Relaxed crystal structures

SrMn3(PO4)3 (Imma), relaxed in r2SCAN+U:
{"group": "Imma", "cell": {"a": 10.303, "b": 13.914, "c": 6.633}, "sites": [["Sr", "4e", 0, 0.25, 0.3948], ["Mn", "4a", 0, 0, 0], ["Mn", "8g", 0.25, 0.6323, 0.25], ["P", "4e", 0, 0.25, 0.9087], ["P", "8g", 0.25, 0.0734, 0.25], ["O", "8h", 0, 0.1604, 0.0411], ["O", "8i", 0.1173, 0.25, 0.7614], ["O", "16j", 0.1387, -0.0006, 0.1983], ["O", "16j", 0.2053, 0.1338, 0.4279]]}
